Relaxed point defects in ErZr2Fe9 (R-3m)

Each is one defect in a periodic cell, named by the atoms that it adds and removes. Nearby atoms may have rearranged, and its site needn't be the most stable one. Unless it was free, the lattice is the bulk crystal's, which may come from another functional.

One Er vacancy (Er3Fe36Zr8, net moment 75.2 μB), relaxed in r2SCAN:
47
Lattice="-5.0242 -2.9007 8.0105 0 5.8015 8.0105 -5.0242 2.9007 -8.0105" pbc="T T T"
Zr -5.024 2.901 -4.753
Fe -2.512 1.45 -4.005
Fe -6.278 2.177 -1.996
Fe -3.77 2.177 -1.996
Fe -5.024 4.349 -1.996
Er -5.024 0 0
Fe -7.65 1.385 0.009
Fe -2.399 1.385 0.009
Fe -5.024 2.901 -0.023
Er -2.512 4.351 0
Fe -5.024 5.933 0.009
Fe -7.496 0.007 2.028
Fe -2.553 0.007 2.028
Fe -8.766 2.207 2.028
Fe -6.285 2.173 1.98
Fe -3.763 2.173 1.98
Fe -1.282 2.207 2.028
Fe -5.024 4.357 1.98
Fe -6.295 6.488 2.028
Fe -3.754 6.488 2.028
Zr -5.024 -0.011 3.431
Zr -7.546 4.356 3.431
Zr -2.503 4.356 3.431
Fe -2.512 -1.45 4.005
Fe -5.024 2.901 4.005
Fe 0 2.901 4.005
Zr -7.546 1.445 4.579
Zr -2.503 1.445 4.579
Zr -5.024 5.812 4.579
Fe -6.295 -0.686 5.983
Fe -3.754 -0.686 5.983
Fe -5.024 1.445 6.031
Fe -8.766 3.594 5.983
Fe -6.285 3.629 6.031
Fe -3.763 3.629 6.031
Fe -1.282 3.594 5.983
Fe -7.496 5.794 5.983
Fe -2.553 5.794 5.983
Fe -5.024 -0.131 8.002
Er -2.512 1.45 8.011
Fe -5.024 2.901 8.034
Fe -7.65 4.417 8.002
Fe -2.399 4.417 8.002
Fe -5.024 1.452 10.006
Fe -6.278 3.625 10.006
Fe -3.77 3.625 10.006
Zr -5.024 2.901 12.764

One Zr vacancy (Er4Fe36Zr7, net moment 75.9 μB), relaxed in r2SCAN:
47
Lattice="-5.0242 -2.9007 8.0105 0 5.8015 8.0105 -5.0242 2.9007 -8.0105" pbc="T T T"
Fe -6.287 2.172 -1.936
Fe -3.762 2.172 -1.936
Fe -5.024 4.358 -1.936
Er 0 0 -0.002
Fe -7.551 1.442 0.038
Fe -2.497 1.442 0.038
Fe -5.024 2.901 0.029
Fe -5.024 5.818 0.038
Fe -7.497 -0.014 2.015
Fe -2.552 -0.014 2.015
Fe -8.785 2.217 2.015
Fe -6.294 2.168 2.02
Fe -3.755 2.168 2.02
Fe -1.264 2.217 2.015
Fe -5.024 4.366 2.02
Fe -6.312 6.499 2.015
Fe -3.737 6.499 2.015
Zr -5.024 0.007 3.445
Zr -7.53 4.348 3.445
Zr -2.518 4.348 3.445
Fe -5.024 2.901 4.01
Zr -7.686 1.364 4.528
Zr -2.362 1.364 4.528
Zr -5.024 5.974 4.528
Fe -6.271 -0.723 6.023
Fe -3.778 -0.723 6.023
Fe -5.024 1.447 5.99
Fe -8.786 3.633 6.023
Fe -6.283 3.627 5.99
Fe -3.765 3.627 5.99
Fe -1.262 3.633 6.023
Fe -7.54 5.792 6.023
Fe -2.509 5.792 6.023
Fe -5.024 0.003 8.017
Er -7.531 1.453 8.009
Er -2.517 1.453 8.009
Fe -5.024 2.901 8.016
Fe -7.533 4.349 8.017
Fe -2.515 4.349 8.017
Er -5.024 5.796 8.009
Fe -5.024 1.464 10.027
Fe -6.268 3.619 10.027
Fe -3.78 3.619 10.027
Fe -5.024 0.036 12.043
Fe -7.505 4.333 12.043
Fe -2.543 4.333 12.043
Zr -5.024 2.901 12.616

One Fe vacancy (Er4Fe35Zr8, net moment 71.2 μB), relaxed in r2SCAN:
47
Lattice="-5.0242 -2.9007 8.0105 0 5.8015 8.0105 -5.0242 2.9007 -8.0105" pbc="T T T"
Er -5.024 2.901 -7.997
Zr -5.024 2.901 -4.551
Fe -2.509 1.449 -3.999
Fe -6.278 2.177 -1.954
Fe -3.771 2.177 -1.954
Fe -5.024 4.348 -1.954
Er -5.024 0.045 -0.002
Fe -7.632 1.395 0.008
Fe -2.417 1.395 0.008
Er -7.497 4.328 -0.002
Er -2.551 4.328 -0.002
Fe -5.024 5.912 0.008
Fe -6.285 2.173 1.946
Fe -3.763 2.173 1.946
Fe -5.024 4.357 1.946
Fe -7.535 0.009 2.016
Fe -2.514 0.009 2.016
Fe -8.784 2.172 2.016
Fe -1.264 2.172 2.016
Fe -6.273 6.521 2.016
Fe -3.775 6.521 2.016
Zr -5.024 0.008 3.41
Zr -7.53 4.347 3.41
Zr -2.519 4.347 3.41
Fe -2.515 -1.452 4.012
Fe -5.024 2.901 3.964
Fe 0 2.904 4.012
Zr -7.537 1.45 4.598
Zr -2.511 1.45 4.598
Zr -5.024 5.802 4.598
Fe -6.278 -0.713 6.003
Fe -3.77 -0.713 6.003
Fe -5.024 1.45 5.997
Fe -8.781 3.622 6.003
Fe -6.28 3.626 5.997
Fe -3.768 3.626 5.997
Fe -1.267 3.622 6.003
Fe -7.527 5.794 6.003
Fe -2.521 5.794 6.003
Fe -5.024 -0.001 8.003
Fe -5.024 2.901 8.024
Fe -7.537 4.352 8.003
Fe -2.511 4.352 8.003
Fe -5.024 1.453 10.017
Fe -6.278 3.625 10.017
Fe -3.77 3.625 10.017
Zr -5.024 2.901 12.592
